Relaxed surfaces of HfNi2Si3 (I4/mmm)

Miller indices refer to the conventional cell with roughly a = 3.8 Å, c = 23.3 Å. A slab's termination, or an adsorbate's site, needn't be the most stable one. Unless it was free, the lattice is the bulk crystal's, which may come from another functional.

A (001) slab (2 Hf, 4 Ni and 6 Si atoms), relaxed in RPBE:
12
Lattice="3.8122 0 0 0 3.8122 0 0 0 24.4584" pbc="T T F"
Si 1.906 0 7.334
Si 0 1.906 7.334
Ni 1.906 1.906 8.68
Hf 0 0 9.912
Si 1.906 1.906 10.906
Ni 1.906 0 12.229
Ni 0 1.906 12.229
Si 0 0 13.552
Hf 1.906 1.906 14.547
Ni 0 0 15.778
Si 1.906 0 17.124
Si 0 1.906 17.124

A (001) slab with H added as an adsorbate (1 H, 8 Hf, 16 Ni and 24 Si atoms), relaxed in RPBE with the first 28 atoms held:
49
Lattice="7.6244 0 0 0 7.6244 0 0 0 24.4584" pbc="T T F"
Si 1.906 0 6.084
Si 5.718 0 6.084
Si 0 1.906 6.084
Si 3.812 1.906 6.084
Si 1.906 3.812 6.084
Si 5.718 3.812 6.084
Si 0 5.718 6.084
Si 3.812 5.718 6.084
Ni 1.906 1.906 7.43
Ni 5.718 1.906 7.43
Ni 1.906 5.718 7.43
Ni 5.718 5.718 7.43
Hf 0 0 8.662
Hf 3.812 0 8.662
Hf 0 3.812 8.662
Hf 3.812 3.812 8.662
Si 1.906 1.906 9.656
Si 5.718 1.906 9.656
Si 1.906 5.718 9.656
Si 5.718 5.718 9.656
Ni 1.906 0 10.979
Ni 5.718 0 10.979
Ni 0 1.906 10.979
Ni 3.812 1.906 10.979
Ni 1.906 3.812 10.979
Ni 5.718 3.812 10.979
Ni 0 5.718 10.979
Ni 3.812 5.718 10.979
Si 0.006 0 12.317
Si 3.806 0 12.315
Si 0.002 3.812 12.279
Si 3.81 3.812 12.281
Hf 1.906 1.92 13.323
Hf 5.718 1.902 13.288
Hf 1.906 5.704 13.323
Hf 5.718 5.722 13.288
Ni 0.019 3.812 14.488
Ni 3.794 3.812 14.491
Ni 0.006 0 14.563
Ni 3.805 0 14.559
Si 1.907 0 15.798
Si 3.9 1.942 15.813
Si 7.539 1.945 15.813
Si 5.72 3.812 15.83
Si 3.9 5.682 15.813
Si 7.539 5.679 15.813
Si 5.717 0 15.906
Si 1.905 3.812 15.953
H 1.908 0 17.297

A (001) slab with H added as an adsorbate (1 H, 8 Hf, 16 Ni and 24 Si atoms), relaxed in RPBE with the first 28 atoms held:
49
Lattice="7.6244 0 0 0 7.6244 0 0 0 24.4584" pbc="T T F"
Si 1.906 0 6.084
Si 5.718 0 6.084
Si 0 1.906 6.084
Si 3.812 1.906 6.084
Si 1.906 3.812 6.084
Si 5.718 3.812 6.084
Si 0 5.718 6.084
Si 3.812 5.718 6.084
Ni 1.906 1.906 7.43
Ni 5.718 1.906 7.43
Ni 1.906 5.718 7.43
Ni 5.718 5.718 7.43
Hf 0 0 8.662
Hf 3.812 0 8.662
Hf 0 3.812 8.662
Hf 3.812 3.812 8.662
Si 1.906 1.906 9.656
Si 5.718 1.906 9.656
Si 1.906 5.718 9.656
Si 5.718 5.718 9.656
Ni 1.906 0 10.979
Ni 5.718 0 10.979
Ni 0 1.906 10.979
Ni 3.812 1.906 10.979
Ni 1.906 3.812 10.979
Ni 5.718 3.812 10.979
Ni 0 5.718 10.979
Ni 3.812 5.718 10.979
Si 0.002 0.002 12.224
Si 3.813 3.813 12.207
Si 7.622 3.806 12.413
Si 3.806 7.622 12.413
Hf 5.689 1.911 13.306
Hf 1.911 5.689 13.306
Hf 5.732 5.732 13.337
Hf 1.909 1.909 13.36
Ni 3.846 3.846 14.339
Ni 0.026 0.026 14.368
Ni 3.807 0.003 14.793
Ni 0.003 3.807 14.793
Si 7.531 1.772 15.839
Si 3.823 2.072 15.846
Si 2.072 3.823 15.846
Si 1.772 7.531 15.839
Si 5.572 3.817 15.913
Si 3.817 5.572 15.913
Si 7.604 5.861 15.864
Si 5.861 7.604 15.864
H 1.055 1.055 16.943
